Relaxed surfaces of Fe4CoGa (P4/mmm)

Miller indices refer to the conventional cell with roughly a = 2.9 Å, c = 8.3 Å. A slab's termination, or an adsorbate's site, needn't be the most stable one. Unless it was free, the lattice is the bulk crystal's, which may come from another functional.

A (001) slab (2 Co, 8 Fe and 2 Ga atoms, net moment 25.4 μB), relaxed in r2SCAN with the first 4 atoms held:
12
Lattice="2.9574 0 0 0 2.9574 0 0 0 29.1047" pbc="T T F"
Fe 1.479 1.479 12.51
Fe 0 0 13.858
Ga 1.479 1.479 15.247
Fe 0 0 16.637
Ga 1.479 1.479 7.088
Fe 0 0 8.419
Fe 1.479 1.479 9.804
Co 0 0 11.156
Fe 1.479 1.479 17.993
Co 0 0 19.337
Fe 1.479 1.479 20.715
Fe 0 0 22.025

A (001) slab (4 Co, 16 Fe and 4 Ga atoms, net moment 50.4 μB), relaxed in r2SCAN:
24
Lattice="2.9574 0 0 0 5.9148 0 0 0 30.4944" pbc="T T F"
Ga 1.479 4.436 7.17
Fe 0 0.194 8.35
Fe 0 2.763 8.35
Fe 1.479 1.479 9.816
Fe 1.479 4.436 9.794
Co 0 2.971 11.144
Co 0 5.901 11.144
Fe 1.479 1.479 12.507
Fe 1.479 4.436 12.516
Fe 0 2.963 13.857
Fe 0 5.909 13.857
Ga 1.479 1.479 15.236
Ga 1.479 4.436 15.258
Fe 0 0.006 16.638
Fe 0 2.952 16.638
Fe 1.479 1.479 17.979
Fe 1.479 4.436 17.988
Co 0 0.014 19.351
Co 0 2.944 19.351
Fe 1.479 1.479 20.7
Fe 1.479 4.436 20.678
Fe 0 3.152 22.145
Fe 0 5.72 22.145
Ga 1.479 1.479 23.324

A (110) slab (6 Co, 24 Fe and 6 Ga atoms, net moment 75 μB), relaxed in r2SCAN:
36
Lattice="4.1824 0 0 0 8.1772 0 0 0 24.5959" pbc="T T F"
Ga 0 4.089 6.63
Fe 0 1.329 7.105
Fe 2.091 2.711 7.133
Fe 2.091 5.466 7.133
Fe 0 6.848 7.105
Co 2.091 0 7.275
Fe 0 2.72 9.032
Fe 0 5.457 9.032
Co 0 0 9.182
Fe 2.091 1.365 9.209
Ga 2.091 4.089 9.234
Fe 2.091 6.812 9.209
Fe 0 1.361 11.235
Ga 0 4.089 11.171
Fe 0 6.816 11.235
Co 2.091 0 11.28
Fe 2.091 2.707 11.301
Fe 2.091 5.471 11.301
Co 0 0 13.316
Fe 0 2.707 13.295
Fe 0 5.471 13.295
Fe 2.091 1.361 13.361
Ga 2.091 4.089 13.425
Fe 2.091 6.816 13.361
Co 2.091 0 15.414
Fe 0 1.365 15.387
Ga 0 4.089 15.362
Fe 0 6.812 15.387
Fe 2.091 2.72 15.564
Fe 2.091 5.457 15.564
Co 0 0 17.32
Fe 2.091 1.329 17.491
Fe 0 2.711 17.463
Fe 0 5.466 17.463
Fe 2.091 6.848 17.491
Ga 2.091 4.089 17.966

A (101) slab (4 Co, 16 Fe and 4 Ga atoms, net moment 50.7 μB), relaxed in r2SCAN:
24
Lattice="2.9574 0 0 0 8.6956 0 0 0 24.345" pbc="T T F"
Fe 1.479 0.576 7.242
Fe 0 5.442 7.18
Ga 1.479 3.384 7.621
Co 0 7.645 8.15
Fe 0 1.623 8.812
Fe 1.479 5.885 9.032
Fe 0 4.09 9.76
Fe 1.479 8.479 9.901
Ga 1.479 2.334 10.728
Co 0 6.688 10.842
Fe 0 0.557 11.719
Fe 1.479 4.886 11.682
Fe 0 3.109 12.626
Fe 1.479 7.476 12.663
Co 0 5.674 13.503
Ga 1.479 1.332 13.617
Fe 1.479 3.883 14.444
Fe 0 8.272 14.585
Fe 1.479 6.477 15.313
Fe 0 2.044 15.533
Co 0 4.717 16.195
Ga 1.479 0.283 16.724
Fe 1.479 3.091 17.103
Fe 0 6.92 17.165

A (103) slab (6 Co, 24 Fe and 6 Ga atoms, net moment 75.6 μB), relaxed in r2SCAN:
36
Lattice="2.9574 0 0 0 12.0657 0 0 0 24.2009" pbc="T T F"
Ga 1.479 3.864 6.696
Fe 0 1.841 6.996
Fe 0 5.842 7.098
Fe 1.479 11.828 7.112
Fe 1.479 7.804 7.215
Co 0 9.797 7.293
Fe 0 3.744 8.947
Ga 1.479 1.735 9.038
Fe 0 11.741 9.04
Fe 1.479 5.701 9.113
Co 0 7.685 9.175
Fe 1.479 9.684 9.165
Fe 0 1.557 11.052
Fe 1.479 3.552 11.059
Co 0 5.531 11.116
Fe 0 9.556 11.145
Ga 1.479 11.592 11.059
Fe 1.479 7.527 11.163
Fe 1.479 1.382 13.037
Co 0 3.379 13.085
Fe 1.479 5.357 13.142
Fe 0 7.352 13.149
Ga 1.479 9.383 13.142
Fe 0 11.419 13.056
Co 0 1.224 15.026
Fe 1.479 11.291 15.036
Fe 1.479 3.208 15.088
Ga 1.479 7.175 15.163
Fe 0 9.234 15.161
Fe 0 5.166 15.254
Co 0 11.177 16.907
Fe 1.479 1.105 16.986
Fe 0 3.068 17.103
Fe 1.479 9.147 17.089
Fe 0 7.069 17.205
Ga 1.479 5.045 17.504
